Relaxed structures from a DFT study of Fe on C's site in C (Fd-3m)

They can include metastable forms and reference structures, such as a clean host or a free molecule. Learned potentials proposed many of the starting structures, and made any amorphous part.

A periodic cell (C215Fe, charge +1, net moment 1 μB), relaxed in HSE06:
216
Lattice="0 0 10.6793 0 -10.6793 0 10.6793 0 0" pbc="T T T"
C 4.122 -6.792 0.319
C 2.108 -4.778 0.319
C 0.443 -10.236 0.445
C 4.006 -10.238 0.443
C 7.569 -10.238 0.444
C 2.227 -8.464 0.444
C 5.805 -8.475 0.44
C 9.342 -8.457 0.445
C 0.435 -6.673 0.444
C 7.568 -6.676 0.443
C 5.794 -4.897 0.444
C 9.341 -4.893 0.443
C 0.425 -3.095 0.44
C 4.003 -3.105 0.444
C 7.567 -3.112 0.445
C 2.223 -1.332 0.443
C 5.787 -1.333 0.445
C 9.341 -1.331 0.444
C 6.683 -9.353 1.335
C 10.226 -9.353 1.335
C 3.115 -9.35 1.335
C 1.313 -7.587 1.336
C 4.917 -7.587 1.334
C 8.455 -7.566 1.335
Fe 3.115 -5.785 1.335
C 6.68 -5.785 1.335
C 10.229 -5.785 1.335
C 1.313 -3.983 1.334
C 4.917 -3.982 1.336
C 8.455 -4.003 1.335
C 3.115 -2.22 1.335
C 6.683 -2.216 1.335
C 10.226 -2.216 1.335
C 1.333 -0.445 1.335
C 4.897 -0.445 1.335
C 8.455 -0.445 1.335
C 2.223 -10.238 2.226
C 5.787 -10.236 2.225
C 9.341 -10.238 2.226
C 0.425 -8.475 2.23
C 4.003 -8.464 2.226
C 7.567 -8.457 2.225
C 5.794 -6.673 2.226
C 9.341 -6.676 2.226
C 0.435 -4.897 2.226
C 7.568 -4.893 2.226
C 2.227 -3.105 2.226
C 5.805 -3.095 2.23
C 9.342 -3.112 2.225
C 0.443 -1.333 2.225
C 4.006 -1.332 2.226
C 7.569 -1.331 2.226
C 2.108 -6.792 2.351
C 4.122 -4.778 2.351
C 1.331 -9.353 3.12
C 4.896 -9.348 3.117
C 8.453 -9.347 3.116
C 3.111 -7.593 3.147
C 6.678 -7.566 3.117
C 10.225 -7.569 3.12
C 1.307 -5.789 3.147
C 4.923 -5.781 3.147
C 8.455 -5.785 3.117
C 3.119 -3.977 3.147
C 6.684 -4.001 3.12
C 10.231 -4.003 3.117
C 1.334 -2.222 3.117
C 4.899 -2.216 3.12
C 8.456 -2.223 3.116
C 3.115 -0.445 3.117
C 6.677 -0.444 3.116
C 10.232 -0.446 3.116
C 0.442 -10.239 4.008
C 4.005 -10.237 4.008
C 7.565 -10.234 4.006
C 2.22 -8.478 4.03
C 5.785 -8.455 4.005
C 9.34 -8.458 4.008
C 0.422 -6.68 4.03
C 4.005 -6.675 4.02
C 7.567 -6.675 4.008
C 2.224 -4.894 4.02
C 5.808 -4.89 4.03
C 9.342 -4.894 4.008
C 0.445 -3.114 4.005
C 4.01 -3.091 4.03
C 7.569 -3.111 4.008
C 2.225 -1.332 4.008
C 5.788 -1.331 4.008
C 9.344 -1.335 4.006
C 3.115 -9.355 4.906
C 6.675 -9.345 4.895
C 10.232 -9.347 4.897
C 1.33 -7.57 4.906
C 4.897 -7.567 4.9
C 8.453 -7.566 4.897
C 3.115 -5.785 4.903
C 6.686 -5.784 4.906
C 10.223 -5.785 4.906
C 1.333 -4.003 4.9
C 4.9 -3.999 4.906
C 8.456 -4.003 4.897
C 3.115 -2.214 4.906
C 6.677 -2.223 4.897
C 10.234 -2.224 4.895
C 1.333 -0.446 4.897
C 4.897 -0.444 4.897
C 8.455 -0.445 4.896
C 2.224 -10.239 5.789
C 5.786 -10.235 5.784
C 9.343 -10.235 5.785
C 0.441 -8.458 5.79
C 4.005 -8.458 5.788
C 7.565 -8.456 5.784
C 2.223 -6.677 5.789
C 5.788 -6.675 5.788
C 9.339 -6.676 5.789
C 0.441 -4.894 5.788
C 4.007 -4.893 5.789
C 7.57 -4.894 5.789
C 2.224 -3.111 5.788
C 5.789 -3.111 5.79
C 9.344 -3.113 5.784
C 0.444 -1.335 5.784
C 4.006 -1.33 5.789
C 7.566 -1.334 5.785
C 1.333 -9.347 6.676
C 4.897 -9.347 6.673
C 8.455 -9.345 6.675
C 3.115 -7.567 6.675
C 6.678 -7.567 6.673
C 10.231 -7.567 6.676
C 1.332 -5.785 6.675
C 4.897 -5.785 6.675
C 8.455 -5.785 6.675
C 3.115 -4.002 6.675
C 6.678 -4.003 6.676
C 10.231 -4.003 6.673
C 1.333 -2.222 6.673
C 4.897 -2.222 6.676
C 8.455 -2.224 6.675
C 3.115 -0.445 6.675
C 6.676 -0.445 6.675
C 10.233 -0.445 6.675
C 0.444 -10.235 7.565
C 4.006 -10.239 7.56
C 7.566 -10.235 7.564
C 2.224 -8.458 7.561
C 5.789 -8.458 7.559
C 9.344 -8.456 7.565
C 0.441 -6.675 7.561
C 4.007 -6.677 7.56
C 7.57 -6.676 7.56
C 2.223 -4.893 7.56
C 5.788 -4.894 7.561
C 9.339 -4.894 7.56
C 0.441 -3.111 7.559
C 4.005 -3.111 7.561
C 7.565 -3.113 7.565
C 2.224 -1.33 7.56
C 5.786 -1.335 7.565
C 9.343 -1.334 7.564
C 3.115 -9.355 8.443
C 1.333 -7.567 8.449
C 4.9 -7.57 8.443
C 3.115 -5.785 8.446
C 6.686 -5.785 8.443
C 10.223 -5.784 8.443
C 1.33 -3.999 8.443
C 4.897 -4.003 8.449
C 3.115 -2.214 8.443
C 6.677 -9.347 8.453
C 10.234 -9.345 8.454
C 8.456 -7.566 8.452
C 8.453 -4.003 8.452
C 6.675 -2.224 8.454
C 10.232 -2.223 8.453
C 1.333 -0.444 8.452
C 4.897 -0.446 8.452
C 8.455 -0.445 8.454
C 2.225 -10.237 9.341
C 5.788 -10.239 9.341
C 9.344 -10.234 9.343
C 0.445 -8.455 9.344
C 4.01 -8.478 9.319
C 7.569 -8.458 9.341
C 2.224 -6.675 9.33
C 5.808 -6.68 9.319
C 9.342 -6.675 9.341
C 0.422 -4.89 9.319
C 4.005 -4.894 9.33
C 7.567 -4.894 9.341
C 2.22 -3.091 9.319
C 5.785 -3.114 9.344
C 9.34 -3.111 9.341
C 0.442 -1.331 9.341
C 4.005 -1.332 9.341
C 7.565 -1.335 9.343
C 4.899 -9.353 10.229
C 1.334 -9.348 10.233
C 8.456 -9.347 10.233
C 3.119 -7.593 10.203
C 6.684 -7.569 10.229
C 10.231 -7.566 10.233
C 1.307 -5.781 10.203
C 4.923 -5.789 10.203
C 8.455 -5.785 10.232
C 3.111 -3.977 10.203
C 6.678 -4.003 10.233
C 10.225 -4.001 10.229
C 1.331 -2.216 10.229
C 4.896 -2.222 10.233
C 8.453 -2.223 10.233
C 3.115 -0.445 10.232
C 6.677 -0.446 10.233
C 10.232 -0.444 10.233

A periodic cell (C215Fe, charge -1, net moment 1 μB), relaxed in HSE06:
216
Lattice="0 0 10.6793 0 -10.6793 0 10.6793 0 0" pbc="T T T"
C 4.178 -6.848 0.272
C 0.444 -10.235 0.444
C 4.007 -10.238 0.442
C 7.575 -10.245 0.444
C 2.231 -8.457 0.444
C 5.822 -8.491 0.444
C 9.344 -8.457 0.444
C 0.44 -6.672 0.448
C 7.568 -6.677 0.442
C 5.787 -4.9 0.444
C 9.342 -4.893 0.445
C 2.112 -4.782 0.372
C 0.418 -3.088 0.45
C 4.002 -3.11 0.448
C 7.565 -3.113 0.444
C 2.223 -1.333 0.445
C 5.787 -1.335 0.444
C 9.339 -1.33 0.446
C 6.695 -9.365 1.33
C 10.226 -9.353 1.337
C 3.116 -9.345 1.333
C 1.312 -7.58 1.35
C 4.937 -7.606 1.31
C 8.456 -7.566 1.334
Fe 3.167 -5.837 1.281
C 6.675 -5.786 1.333
C 10.232 -5.782 1.337
C 1.302 -3.971 1.327
C 4.911 -3.982 1.35
C 8.453 -4.003 1.335
C 3.113 -2.222 1.337
C 6.684 -2.216 1.337
C 10.22 -2.211 1.334
C 1.334 -0.443 1.335
C 4.896 -0.446 1.334
C 8.456 -0.447 1.334
C 2.224 -10.234 2.225
C 5.789 -10.238 2.224
C 9.341 -10.238 2.225
C 0.426 -8.472 2.224
C 4.006 -8.457 2.219
C 7.568 -8.459 2.224
C 5.787 -6.676 2.219
C 9.342 -6.675 2.226
C 0.436 -4.891 2.228
C 7.564 -4.894 2.225
C 2.221 -3.106 2.228
C 5.802 -3.096 2.224
C 9.34 -3.111 2.226
C 0.441 -1.33 2.226
C 4.005 -1.333 2.226
C 7.569 -1.331 2.225
C 2.113 -6.748 2.336
C 4.078 -4.783 2.336
C 1.331 -9.349 3.118
C 4.894 -9.345 3.112
C 8.454 -9.346 3.116
C 3.1 -7.58 3.138
C 6.675 -7.564 3.112
C 10.226 -7.566 3.12
C 1.302 -5.792 3.147
C 4.911 -5.769 3.138
C 8.453 -5.784 3.116
C 3.122 -3.972 3.147
C 6.68 -4.001 3.118
C 10.23 -4.003 3.116
C 1.333 -2.22 3.116
C 4.896 -2.217 3.12
C 8.454 -2.223 3.116
C 3.114 -0.443 3.116
C 6.676 -0.445 3.116
C 10.232 -0.444 3.116
C 0.443 -10.236 4.007
C 4.005 -10.235 4.006
C 7.564 -10.234 4.004
C 2.225 -8.472 4.023
C 5.783 -8.453 4.002
C 9.341 -8.456 4.006
C 0.419 -6.67 4.031
C 4.002 -6.672 4.009
C 7.565 -6.675 4.006
C 2.221 -4.891 4.013
C 5.802 -4.895 4.023
C 9.34 -4.893 4.009
C 0.444 -3.114 4.006
C 4 -3.089 4.031
C 7.566 -3.113 4.007
C 2.223 -1.33 4.009
C 5.786 -1.332 4.006
C 9.344 -1.334 4.006
C 3.113 -9.353 4.903
C 6.674 -9.344 4.892
C 10.233 -9.345 4.896
C 1.33 -7.566 4.903
C 4.893 -7.563 4.894
C 8.453 -7.565 4.895
C 3.113 -5.782 4.897
C 6.684 -5.783 4.903
C 10.22 -5.786 4.909
C 1.333 -4.003 4.899
C 4.896 -3.999 4.903
C 8.454 -4.003 4.897
C 3.116 -2.211 4.909
C 6.675 -2.224 4.896
C 10.234 -2.224 4.895
C 1.333 -0.444 4.897
C 4.896 -0.444 4.895
C 8.454 -0.445 4.895
C 2.225 -10.238 5.788
C 5.786 -10.235 5.782
C 9.344 -10.235 5.785
C 0.443 -8.456 5.788
C 4.005 -8.457 5.785
C 7.565 -8.456 5.782
C 2.223 -6.675 5.787
C 5.787 -6.675 5.785
C 9.339 -6.674 5.79
C 0.441 -4.893 5.789
C 4.005 -4.893 5.787
C 7.569 -4.895 5.788
C 2.223 -3.111 5.789
C 5.786 -3.113 5.788
C 9.344 -3.114 5.785
C 0.444 -1.334 5.785
C 4.004 -1.33 5.79
C 7.565 -1.335 5.785
C 1.334 -9.346 6.675
C 4.897 -9.348 6.67
C 8.455 -9.345 6.674
C 3.115 -7.566 6.673
C 6.678 -7.567 6.67
C 10.234 -7.565 6.676
C 1.334 -5.784 6.676
C 4.896 -5.785 6.673
C 8.456 -5.785 6.673
C 3.114 -4.004 6.676
C 6.676 -4.004 6.675
C 10.232 -4.003 6.675
C 1.333 -2.223 6.675
C 4.896 -2.224 6.676
C 8.454 -2.225 6.675
C 3.115 -0.447 6.673
C 6.675 -0.446 6.673
C 10.234 -0.445 6.675
C 0.445 -10.234 7.565
C 4.005 -10.245 7.554
C 7.566 -10.236 7.563
C 2.226 -8.458 7.561
C 5.789 -8.459 7.556
C 9.347 -8.456 7.564
C 0.444 -6.675 7.564
C 4.007 -6.677 7.561
C 7.575 -6.675 7.554
C 2.224 -4.894 7.565
C 5.789 -4.896 7.561
C 9.34 -4.895 7.56
C 0.443 -3.113 7.563
C 4.005 -3.114 7.564
C 7.564 -3.115 7.565
C 2.225 -1.331 7.56
C 5.786 -1.337 7.564
C 9.344 -1.335 7.564
C 3.119 -9.364 8.434
C 4.903 -7.573 8.439
C 6.695 -5.789 8.434
C 10.225 -5.783 8.445
C 1.331 -4.001 8.449
C 3.113 -2.216 8.445
C 6.678 -9.348 8.451
C 10.237 -9.344 8.455
C 1.338 -7.564 8.454
C 8.459 -7.567 8.451
C 3.116 -5.786 8.454
C 4.894 -4.007 8.454
C 8.454 -4.004 8.453
C 6.674 -2.227 8.455
C 10.233 -2.224 8.454
C 1.334 -0.445 8.453
C 4.897 -0.449 8.451
C 8.455 -0.446 8.453
C 2.226 -10.238 9.34
C 5.789 -10.242 9.34
C 9.347 -10.235 9.343
C 0.448 -8.453 9.346
C 4.005 -8.491 9.308
C 7.573 -8.459 9.34
C 2.231 -6.675 9.342
C 5.821 -6.675 9.308
C 9.344 -6.675 9.342
C 0.426 -4.895 9.327
C 4.006 -4.9 9.342
C 7.568 -4.896 9.34
C 2.225 -3.096 9.327
C 5.783 -3.117 9.346
C 9.341 -3.113 9.343
C 0.443 -1.332 9.343
C 4.005 -1.335 9.342
C 7.565 -1.337 9.343
C 4.903 -9.36 10.226
C 1.338 -9.345 10.235
C 8.459 -9.348 10.232
C 3.14 -7.606 10.193
C 6.69 -7.573 10.226
C 10.234 -7.563 10.235
C 1.312 -5.769 10.218
C 4.936 -5.81 10.193
C 8.455 -5.785 10.233
C 3.099 -3.982 10.218
C 6.675 -4.007 10.235
C 10.226 -3.999 10.232
C 1.329 -2.217 10.232
C 4.893 -2.225 10.235
C 8.453 -2.224 10.233
C 3.115 -0.446 10.233
C 6.678 -0.449 10.232
C 10.234 -0.444 10.233

A periodic cell (C215Fe), relaxed in HSE06:
216
Lattice="0 0 10.6793 0 -10.6793 0 10.6793 0 0" pbc="T T T"
C 4.115 -6.785 0.334
C 2.115 -4.785 0.334
C 0.442 -10.237 0.443
C 4.006 -10.237 0.442
C 7.57 -10.239 0.443
C 2.226 -8.462 0.444
C 5.807 -8.477 0.442
C 9.342 -8.458 0.443
C 0.438 -6.674 0.444
C 7.568 -6.676 0.442
C 5.793 -4.895 0.444
C 9.342 -4.894 0.442
C 0.423 -3.093 0.442
C 4.005 -3.107 0.444
C 7.567 -3.112 0.443
C 2.224 -1.333 0.442
C 5.788 -1.333 0.443
C 9.34 -1.33 0.443
C 6.686 -9.356 1.332
C 10.224 -9.356 1.335
C 3.115 -9.348 1.334
C 1.308 -7.592 1.343
C 4.923 -7.592 1.325
C 8.455 -7.566 1.334
Fe 3.115 -5.785 1.334
C 6.679 -5.785 1.334
C 10.231 -5.785 1.334
C 1.308 -3.977 1.325
C 4.923 -3.977 1.343
C 8.455 -4.003 1.334
C 3.115 -2.221 1.334
C 6.686 -2.214 1.335
C 10.224 -2.214 1.332
C 1.334 -0.445 1.334
C 4.897 -0.445 1.334
C 8.455 -0.445 1.334
C 2.224 -10.237 2.225
C 5.788 -10.237 2.224
C 9.34 -10.239 2.224
C 0.423 -8.477 2.225
C 4.005 -8.462 2.223
C 7.567 -8.458 2.224
C 5.793 -6.674 2.223
C 9.342 -6.676 2.225
C 0.438 -4.895 2.223
C 7.568 -4.894 2.225
C 2.226 -3.107 2.223
C 5.807 -3.093 2.225
C 9.342 -3.112 2.224
C 0.443 -1.333 2.224
C 4.006 -1.332 2.225
C 7.57 -1.33 2.224
C 2.115 -6.785 2.334
C 4.115 -4.785 2.334
C 1.331 -9.354 3.118
C 4.896 -9.347 3.114
C 8.454 -9.347 3.115
C 3.106 -7.592 3.141
C 6.678 -7.565 3.114
C 10.226 -7.569 3.118
C 1.308 -5.794 3.141
C 4.923 -5.776 3.141
C 8.455 -5.785 3.115
C 3.124 -3.977 3.141
C 6.684 -4 3.118
C 10.232 -4.004 3.114
C 1.335 -2.222 3.114
C 4.9 -2.216 3.118
C 8.456 -2.223 3.115
C 3.115 -0.445 3.115
C 6.677 -0.444 3.115
C 10.233 -0.446 3.115
C 0.443 -10.239 4.006
C 4.006 -10.237 4.006
C 7.565 -10.234 4.005
C 2.224 -8.477 4.026
C 5.785 -8.454 4.003
C 9.341 -8.458 4.006
C 0.423 -6.676 4.026
C 4.005 -6.674 4.011
C 7.567 -6.675 4.006
C 2.226 -4.895 4.011
C 5.807 -4.894 4.026
C 9.342 -4.894 4.006
C 0.446 -3.115 4.003
C 4.007 -3.093 4.026
C 7.569 -3.112 4.006
C 2.225 -1.333 4.006
C 5.788 -1.331 4.006
C 9.345 -1.335 4.005
C 3.114 -9.356 4.905
C 6.675 -9.345 4.894
C 10.233 -9.346 4.895
C 1.331 -7.569 4.902
C 4.896 -7.565 4.896
C 8.454 -7.566 4.896
C 3.115 -5.785 4.897
C 6.686 -5.783 4.905
C 10.224 -5.786 4.905
C 1.335 -4.004 4.896
C 4.9 -4 4.902
C 8.456 -4.003 4.896
C 3.117 -2.214 4.905
C 6.677 -2.223 4.895
C 10.235 -2.225 4.894
C 1.334 -0.446 4.896
C 4.897 -0.444 4.896
C 8.455 -0.445 4.894
C 2.225 -10.239 5.788
C 5.786 -10.234 5.783
C 9.344 -10.235 5.784
C 0.443 -8.458 5.787
C 4.006 -8.458 5.786
C 7.565 -8.456 5.783
C 2.224 -6.676 5.786
C 5.788 -6.675 5.786
C 9.34 -6.675 5.788
C 0.442 -4.894 5.786
C 4.006 -4.894 5.786
C 7.57 -4.894 5.788
C 2.225 -3.112 5.786
C 5.788 -3.112 5.787
C 9.345 -3.114 5.783
C 0.444 -1.335 5.783
C 4.006 -1.33 5.788
C 7.566 -1.334 5.784
C 1.334 -9.347 6.675
C 4.897 -9.347 6.672
C 8.455 -9.345 6.673
C 3.115 -7.566 6.673
C 6.677 -7.566 6.672
C 10.233 -7.566 6.675
C 1.334 -5.785 6.673
C 4.897 -5.785 6.673
C 8.455 -5.785 6.673
C 3.115 -4.003 6.673
C 6.677 -4.003 6.675
C 10.233 -4.003 6.672
C 1.334 -2.223 6.672
C 4.897 -2.223 6.675
C 8.455 -2.224 6.673
C 3.115 -0.445 6.673
C 6.676 -0.445 6.673
C 10.234 -0.445 6.673
C 0.444 -10.234 7.564
C 4.006 -10.239 7.558
C 7.566 -10.235 7.563
C 2.225 -8.458 7.561
C 5.788 -8.457 7.559
C 9.345 -8.456 7.564
C 0.442 -6.675 7.561
C 4.006 -6.676 7.561
C 7.57 -6.675 7.559
C 2.224 -4.894 7.561
C 5.788 -4.894 7.561
C 9.34 -4.894 7.559
C 0.443 -3.112 7.559
C 4.006 -3.112 7.561
C 7.565 -3.114 7.564
C 2.225 -1.33 7.559
C 5.786 -1.335 7.564
C 9.344 -1.334 7.563
C 3.117 -9.356 8.442
C 4.9 -7.569 8.444
C 3.115 -5.785 8.45
C 6.686 -5.786 8.442
C 10.224 -5.783 8.442
C 1.331 -4 8.444
C 3.114 -2.214 8.442
C 6.677 -9.346 8.452
C 10.235 -9.345 8.453
C 1.335 -7.565 8.451
C 8.456 -7.566 8.451
C 4.896 -4.004 8.451
C 8.454 -4.003 8.451
C 6.675 -2.225 8.453
C 10.233 -2.223 8.452
C 1.334 -0.444 8.451
C 4.897 -0.446 8.451
C 8.455 -0.445 8.453
C 2.225 -10.237 9.34
C 5.788 -10.238 9.34
C 9.345 -10.234 9.342
C 0.446 -8.454 9.343
C 4.007 -8.477 9.321
C 7.569 -8.457 9.34
C 2.226 -6.674 9.335
C 5.807 -6.676 9.321
C 9.342 -6.675 9.34
C 0.423 -4.894 9.321
C 4.005 -4.895 9.335
C 7.567 -4.894 9.34
C 2.224 -3.093 9.321
C 5.785 -3.115 9.343
C 9.341 -3.112 9.34
C 0.443 -1.331 9.34
C 4.006 -1.333 9.34
C 7.565 -1.335 9.342
C 4.9 -9.353 10.229
C 1.335 -9.347 10.233
C 8.456 -9.347 10.232
C 3.124 -7.592 10.205
C 6.684 -7.569 10.229
C 10.232 -7.565 10.233
C 1.308 -5.776 10.206
C 4.923 -5.794 10.206
C 8.455 -5.785 10.232
C 3.106 -3.977 10.206
C 6.678 -4.004 10.233
C 10.226 -4 10.229
C 1.331 -2.216 10.229
C 4.896 -2.222 10.233
C 8.454 -2.223 10.232
C 3.115 -0.445 10.232
C 6.677 -0.446 10.232
C 10.233 -0.444 10.232

A periodic cell (C215Fe), relaxed in HSE06:
216
Lattice="0 0 10.6793 0 -10.6793 0 10.6793 0 0" pbc="T T T"
C 4.115 -6.785 0.333
C 2.116 -4.786 0.333
C 0.443 -10.237 0.443
C 4.007 -10.238 0.442
C 7.57 -10.24 0.443
C 2.226 -8.463 0.444
C 5.808 -8.478 0.442
C 9.343 -8.458 0.443
C 0.438 -6.675 0.444
C 7.568 -6.677 0.442
C 5.793 -4.896 0.444
C 9.343 -4.894 0.442
C 0.423 -3.093 0.442
C 4.005 -3.108 0.444
C 7.568 -3.113 0.443
C 2.224 -1.333 0.442
C 5.788 -1.333 0.443
C 9.34 -1.331 0.443
C 6.686 -9.356 1.332
C 10.224 -9.356 1.335
C 3.116 -9.349 1.333
C 1.308 -7.593 1.342
C 4.923 -7.593 1.324
C 8.455 -7.567 1.333
Fe 3.116 -5.786 1.333
C 6.679 -5.785 1.333
C 10.231 -5.785 1.333
C 1.308 -3.978 1.324
C 4.923 -3.978 1.342
C 8.455 -4.004 1.333
C 3.116 -2.222 1.333
C 6.686 -2.215 1.335
C 10.224 -2.215 1.332
C 1.334 -0.446 1.333
C 4.897 -0.446 1.333
C 8.455 -0.446 1.333
C 2.224 -10.238 2.225
C 5.788 -10.237 2.224
C 9.34 -10.24 2.224
C 0.423 -8.478 2.225
C 4.005 -8.463 2.223
C 7.568 -8.458 2.224
C 5.793 -6.675 2.223
C 9.343 -6.677 2.225
C 0.438 -4.896 2.223
C 7.568 -4.894 2.225
C 2.226 -3.108 2.223
C 5.808 -3.093 2.225
C 9.343 -3.113 2.224
C 0.443 -1.333 2.224
C 4.007 -1.333 2.225
C 7.57 -1.331 2.224
C 2.116 -6.785 2.333
C 4.116 -4.786 2.333
C 1.331 -9.354 3.118
C 4.896 -9.348 3.114
C 8.454 -9.347 3.115
C 3.107 -7.593 3.141
C 6.678 -7.566 3.114
C 10.226 -7.57 3.118
C 1.308 -5.794 3.141
C 4.923 -5.777 3.141
C 8.455 -5.785 3.115
C 3.124 -3.978 3.141
C 6.684 -4.001 3.118
C 10.233 -4.005 3.114
C 1.335 -2.223 3.114
C 4.9 -2.217 3.118
C 8.456 -2.224 3.115
C 3.116 -0.446 3.115
C 6.677 -0.445 3.115
C 10.233 -0.447 3.115
C 0.443 -10.239 4.006
C 4.006 -10.237 4.006
C 7.565 -10.235 4.004
C 2.224 -8.478 4.026
C 5.785 -8.455 4.003
C 9.341 -8.458 4.006
C 0.423 -6.677 4.025
C 4.005 -6.675 4.011
C 7.568 -6.676 4.006
C 2.226 -4.896 4.011
C 5.808 -4.894 4.026
C 9.343 -4.895 4.006
C 0.446 -3.116 4.003
C 4.007 -3.093 4.025
C 7.569 -3.113 4.006
C 2.225 -1.333 4.006
C 5.788 -1.332 4.006
C 9.345 -1.336 4.004
C 3.114 -9.356 4.904
C 6.675 -9.345 4.893
C 10.234 -9.347 4.895
C 1.331 -7.57 4.902
C 4.896 -7.566 4.896
C 8.454 -7.567 4.895
C 3.116 -5.785 4.897
C 6.686 -5.784 4.904
C 10.224 -5.787 4.904
C 1.335 -4.005 4.896
C 4.9 -4.001 4.902
C 8.456 -4.004 4.895
C 3.117 -2.215 4.904
C 6.677 -2.224 4.895
C 10.235 -2.226 4.893
C 1.334 -0.447 4.895
C 4.897 -0.445 4.895
C 8.455 -0.446 4.894
C 2.225 -10.24 5.788
C 5.786 -10.235 5.783
C 9.345 -10.236 5.784
C 0.443 -8.458 5.787
C 4.006 -8.458 5.785
C 7.565 -8.456 5.783
C 2.224 -6.677 5.786
C 5.788 -6.676 5.785
C 9.34 -6.676 5.788
C 0.443 -4.895 5.785
C 4.007 -4.894 5.786
C 7.57 -4.895 5.788
C 2.225 -3.113 5.785
C 5.788 -3.113 5.787
C 9.345 -3.115 5.783
C 0.445 -1.336 5.783
C 4.006 -1.331 5.788
C 7.566 -1.335 5.784
C 1.334 -9.347 6.674
C 4.897 -9.347 6.672
C 8.455 -9.346 6.673
C 3.116 -7.567 6.673
C 6.677 -7.567 6.672
C 10.233 -7.567 6.674
C 1.334 -5.785 6.673
C 4.897 -5.785 6.673
C 8.455 -5.785 6.673
C 3.116 -4.004 6.673
C 6.677 -4.004 6.674
C 10.233 -4.004 6.672
C 1.334 -2.224 6.672
C 4.897 -2.224 6.674
C 8.455 -2.225 6.673
C 3.116 -0.446 6.673
C 6.676 -0.446 6.673
C 10.234 -0.446 6.673
C 0.445 -10.235 7.563
C 4.006 -10.24 7.558
C 7.566 -10.236 7.562
C 2.225 -8.458 7.561
C 5.788 -8.458 7.559
C 9.345 -8.456 7.563
C 0.443 -6.676 7.561
C 4.007 -6.677 7.56
C 7.57 -6.676 7.558
C 2.224 -4.894 7.56
C 5.788 -4.895 7.561
C 9.34 -4.895 7.558
C 0.443 -3.113 7.559
C 4.006 -3.113 7.561
C 7.565 -3.115 7.563
C 2.225 -1.331 7.558
C 5.786 -1.336 7.563
C 9.345 -1.335 7.562
C 3.117 -9.356 8.442
C 4.9 -7.57 8.444
C 3.116 -5.785 8.449
C 6.686 -5.787 8.442
C 10.224 -5.784 8.442
C 1.331 -4.001 8.444
C 3.114 -2.215 8.442
C 6.677 -9.347 8.451
C 10.235 -9.345 8.453
C 1.335 -7.566 8.45
C 8.456 -7.567 8.451
C 4.896 -4.005 8.45
C 8.454 -4.004 8.451
C 6.675 -2.226 8.453
C 10.234 -2.224 8.451
C 1.334 -0.445 8.451
C 4.897 -0.447 8.451
C 8.455 -0.446 8.452
C 2.225 -10.237 9.34
C 5.788 -10.239 9.34
C 9.345 -10.235 9.342
C 0.446 -8.455 9.343
C 4.007 -8.478 9.32
C 7.569 -8.458 9.34
C 2.226 -6.675 9.335
C 5.808 -6.677 9.32
C 9.343 -6.676 9.34
C 0.423 -4.894 9.32
C 4.005 -4.896 9.335
C 7.568 -4.895 9.34
C 2.224 -3.093 9.32
C 5.785 -3.116 9.343
C 9.341 -3.113 9.34
C 0.443 -1.332 9.34
C 4.006 -1.333 9.34
C 7.565 -1.336 9.342
C 4.9 -9.354 10.228
C 1.335 -9.348 10.232
C 8.456 -9.347 10.231
C 3.124 -7.593 10.205
C 6.684 -7.57 10.228
C 10.233 -7.566 10.232
C 1.308 -5.777 10.205
C 4.923 -5.794 10.205
C 8.455 -5.785 10.231
C 3.107 -3.978 10.205
C 6.678 -4.005 10.232
C 10.226 -4.001 10.228
C 1.331 -2.217 10.228
C 4.896 -2.223 10.232
C 8.454 -2.224 10.231
C 3.116 -0.446 10.231
C 6.677 -0.447 10.231
C 10.233 -0.445 10.231
